Relaxed point defects in As4S29 (P1)

Each is one defect in a periodic cell, named by the atoms that it adds and removes. Nearby atoms may have rearranged, and its site needn't be the most stable one. Unless it was free, the lattice is the bulk crystal's, which may come from another functional.

P in place of one S atom (As8PS57, charge +1), relaxed in HSE06:
66
Lattice="-5.6795 2.755 -8.9208 -0.4478 -12.6092 0.0131 -10.0695 -2.7607 8.9225" pbc="T T T"
As -6.76 1.407 -7.491
As -5.002 -8.098 -7.252
S -6.663 -4.282 -7.182
S -8.21 -5.696 -6.864
S -6.456 -9.478 -6.254
P -5.792 -2.705 -5.864
S -9.554 -10.686 -5.075
S -9.959 -8.698 -4.999
S -7.231 -1.477 -5.041
S -4.783 -3.905 -4.474
S -8.988 -2.32 -4.402
S -5.639 -5.741 -4.233
S -3.562 0.188 -3.678
S -11.5 0.298 -3.54
S -9.995 -8.184 -3.038
S -8.623 -5.188 -2.95
S -5.339 -11.108 -2.842
S -8.789 -3.179 -2.591
S -6.719 -5.743 -2.525
S -11.933 -8.055 -2.449
S -3.977 -8.211 -2.287
As -7.96 0.431 -1.642
S -12.4 -9.782 -1.495
S -4.362 -10.009 -1.435
As -6.043 -0.975 -0.794
As -13.976 -0.872 -0.739
S -4.126 -4.79 -0.584
S -9.689 -0.532 -0.618
S -8.083 -10.319 -0.463
S -1.869 -0.481 -0.472
S -11.583 -4.612 -0.233
S -1.137 -6.041 -0.064
S -2.271 -4.385 0.144
S -8.981 -6.617 0.174
S -7.142 -2.401 0.509
S -9.741 -4.776 0.601
S -15.038 -2.352 0.553
S -5.578 -12.203 0.704
S -13.472 -12.124 0.763
S -13.416 -7.091 0.904
S -5.341 -5.243 0.973
S -5.455 -7.271 1.114
S -12.963 -5.126 1.164
As -8.959 -1.377 1.317
S -10.806 -9.01 1.449
As -7.188 -10.884 1.511
S -9.239 -7.779 1.826
S -12.433 -8.168 2.327
S -8.672 -12.228 2.517
S -4.272 -7.761 2.701
S -7.669 -4.976 3.447
S -12.958 -1.764 3.504
S -5.174 -1.827 3.558
S -11.656 -13.416 3.902
S -12.053 -11.43 4.048
S -10.861 -4.907 4.248
S -9.118 -3.864 4.336
S -6.626 -5.925 4.912
S -7.26 -7.855 4.998
S -10.47 -7.803 5.761
S -12.112 -10.96 6.019
S -11.098 -5.878 6.015
S -7.651 -13.73 6.069
S -8.592 -7.977 6.526
As -10.698 -14.821 7.442
S -10.354 -12.994 8.67

P in place of one S atom (As8PS57, atomic moments summing to 0.6 μB), relaxed in HSE06:
66
Lattice="-5.6795 2.755 -8.9208 -0.4478 -12.6092 0.0131 -10.0695 -2.7607 8.9225" pbc="T T T"
As -6.761 1.373 -7.462
As -5.024 -8.098 -7.252
S -6.807 -3.941 -6.764
S -6.453 -9.498 -6.245
P -5.529 -2.628 -5.738
S -9.552 -10.793 -4.969
S -9.854 -8.788 -4.89
S -6.849 -1.339 -4.667
S -8.711 -2.131 -4.485
S -5.65 -5.731 -4.288
S -4.642 -3.964 -4.344
S -3.482 0.182 -3.686
S -11.583 0.287 -3.497
S -8.685 -5.129 -3.167
S -9.946 -8.266 -2.934
S -5.31 -11.174 -2.845
S -8.843 -3.147 -2.73
S -6.827 -5.758 -2.638
S -11.903 -8.071 -2.426
S -4.06 -8.23 -2.258
As -7.931 0.429 -1.594
S -12.447 -9.772 -1.463
S -4.359 -10.056 -1.43
As -6.038 -1.001 -0.713
As -13.972 -0.902 -0.712
S -4.052 -4.893 -0.582
S -9.683 -0.513 -0.587
S -1.867 -0.521 -0.451
S -8.053 -10.334 -0.391
S -11.651 -4.609 -0.342
S -9.009 -6.548 0.069
S -2.234 -4.353 0.145
S -0.998 -5.961 0.257
S -9.792 -4.714 0.462
S -15.025 -2.374 0.587
S -7.169 -2.416 0.577
S -5.573 -12.235 0.795
S -13.481 -12.129 0.777
S -13.447 -7.079 0.887
S -5.722 -7.281 0.983
S -5.271 -5.311 1.004
S -12.99 -5.109 1.102
S -3.038 -9.121 1.447
S -10.79 -8.955 1.392
As -8.987 -1.374 1.351
As -7.184 -10.91 1.591
S -9.242 -7.692 1.738
S -12.42 -8.135 2.29
S -4.486 -8.237 2.361
S -8.695 -12.238 2.572
S -7.665 -4.926 3.353
S -12.893 -1.716 3.515
S -5.214 -1.84 3.617
S -11.63 -13.309 3.946
S -12.097 -11.337 4.102
S -10.842 -4.868 4.24
S -9.089 -3.84 4.314
S -6.564 -5.908 4.753
S -7.211 -7.831 4.861
S -10.413 -7.795 5.689
S -11.047 -5.883 5.987
S -7.708 -13.707 6.096
S -12.194 -10.874 6.075
S -8.522 -7.97 6.41
As -10.702 -14.862 7.455
S -10.376 -13.02 8.661

P in place of one S atom (As8PS57, charge -1), loosely relaxed in HSE06:
66
Lattice="-5.6795 2.755 -8.9208 -0.4478 -12.6092 0.0131 -10.0695 -2.7607 8.9225" pbc="T T T"
As -6.745 1.339 -7.464
As -5.083 -8.075 -7.269
S -6.902 -4.116 -6.728
S -6.47 -9.512 -6.261
P -5.553 -2.702 -5.785
S -9.54 -10.738 -5.001
S -9.843 -8.731 -4.922
S -6.797 -1.357 -4.695
S -8.69 -2.082 -4.505
S -4.62 -3.944 -4.342
S -5.592 -5.734 -4.221
S -3.523 0.188 -3.614
S -11.554 0.305 -3.539
S -8.66 -5.105 -3.21
S -9.961 -8.229 -2.963
S -8.837 -3.122 -2.768
S -5.259 -11.129 -2.709
S -6.814 -5.709 -2.605
S -11.921 -8.061 -2.458
S -3.976 -8.234 -2.107
As -7.882 0.481 -1.6
S -12.456 -9.762 -1.489
S -4.214 -10.054 -1.25
As -6.03 -0.968 -0.691
As -13.962 -0.886 -0.689
S -9.666 -0.45 -0.636
S -4.062 -4.809 -0.522
S -1.85 -0.578 -0.461
S -8.006 -10.287 -0.39
S -11.692 -4.613 -0.338
S -9.023 -6.524 0.053
S -2.203 -4.42 0.214
S -1.07 -6.1 0.311
S -9.825 -4.703 0.452
S -14.992 -2.384 0.59
S -7.204 -2.384 0.564
S -5.569 -12.217 0.829
S -13.502 -12.092 0.793
S -13.476 -7.092 0.905
S -5.739 -7.259 0.98
S -5.283 -5.264 1.044
S -13.03 -5.119 1.108
S -2.94 -9 1.281
As -9.022 -1.331 1.31
S -10.792 -8.944 1.385
As -7.174 -10.875 1.608
S -9.242 -7.678 1.716
S -4.562 -8.336 2.243
S -12.426 -8.143 2.295
S -8.73 -12.211 2.543
S -7.703 -4.92 3.35
S -5.198 -1.794 3.581
S -12.945 -1.74 3.566
S -11.681 -13.316 3.944
S -12.158 -11.346 4.114
S -10.871 -4.888 4.276
S -9.126 -3.844 4.327
S -6.587 -5.883 4.75
S -7.206 -7.817 4.833
S -10.4 -7.813 5.686
S -11.037 -5.909 6.025
S -7.697 -13.718 6.076
S -12.161 -10.867 6.089
S -8.504 -7.974 6.396
As -10.702 -14.899 7.44
S -10.399 -13.044 8.617
